Relaxed point defects in Ca3N2 (Pbcn)

Each is one defect in a periodic cell, named by the atoms that it adds and removes. Nearby atoms may have rearranged, and its site needn't be the most stable one. Unless it was free, the lattice is the bulk crystal's, which may come from another functional.

One N vacancy (Ca48N31, net moment 1 μB), relaxed in r2SCAN:
79
Lattice="0 12.3557 0 8.9001 6.1779 -6.3217 -17.8002 -12.3557 0" pbc="T T T"
N -5.357 1.601 -6.168
N -7.913 4.629 -6.133
N 0.993 4.643 -6.133
N -5.445 7.718 -6.15
N 3.43 7.723 -6.132
N 1.007 10.833 -6.105
N 3.471 13.902 -6.111
Ca -1.349 3.762 -5.662
Ca 5.807 6.817 -5.667
Ca 5.787 12.995 -5.667
Ca 7.553 16.086 -5.651
Ca -3.066 0.676 -5.643
Ca -3.075 6.826 -5.645
Ca 7.403 9.83 -5.608
Ca -1.373 9.932 -5.643
Ca -4.494 -2.79 -4.757
Ca -4.401 3.37 -4.753
Ca 0.014 6.461 -4.762
Ca 4.37 9.532 -4.764
Ca -8.892 -5.91 -4.722
Ca -0.023 0.27 -4.719
Ca -9.002 0.361 -4.659
Ca 4.48 3.353 -4.746
Ca -5.849 0.63 -3.866
Ca -7.532 3.76 -3.827
Ca 1.374 3.77 -3.763
Ca -5.802 6.848 -3.837
Ca 3.1 6.844 -3.845
Ca 1.336 9.928 -3.803
Ca 3.086 13.002 -3.828
Ca -7.521 -2.421 -3.641
N -12.312 -4.583 -3.405
N -9.852 -1.526 -3.391
N -12.316 1.561 -3.363
N -3.42 1.576 -3.357
N -9.88 4.669 -3.355
N -1.085 4.741 -3.441
N -3.488 7.759 -3.367
N -1.014 10.81 -3.366
N 1.003 1.507 -2.961
N -7.929 1.56 -2.952
N -5.444 4.624 -2.985
N 3.511 4.644 -3.005
N 1.005 7.684 -2.956
N 3.444 10.796 -2.967
N -7.881 -4.647 -2.924
N -5.429 -1.555 -2.903
Ca -11.959 -6.812 -2.525
Ca -10.24 -3.745 -2.472
Ca -11.993 -0.659 -2.515
Ca -3.104 -0.647 -2.491
Ca -10.268 2.479 -2.451
Ca -1.342 2.505 -2.469
Ca -3.126 5.539 -2.502
Ca -1.385 8.607 -2.505
Ca -13.305 -3.339 -1.608
Ca -8.92 -0.253 -1.557
Ca -13.355 2.818 -1.588
Ca -4.482 2.797 -1.608
Ca -8.893 5.906 -1.561
Ca -0.059 5.921 -1.642
Ca -4.444 8.995 -1.573
Ca -0.045 12.046 -1.575
Ca -16.462 -10.058 -0.699
Ca -14.595 -6.758 -0.733
Ca -16.415 -3.785 -0.655
Ca -14.701 -0.69 -0.668
Ca -7.551 2.44 -0.655
Ca -5.819 5.523 -0.679
Ca -7.535 -3.773 -0.596
Ca -5.806 -0.676 -0.644
N -12.354 -7.722 -0.222
N -9.889 -4.658 -0.194
N -12.318 -1.55 -0.245
N -3.418 -1.574 -0.194
N -0.99 1.494 -0.183
N -9.893 1.55 -0.186
N -3.492 4.583 -0.192
N -1.019 7.673 -0.214
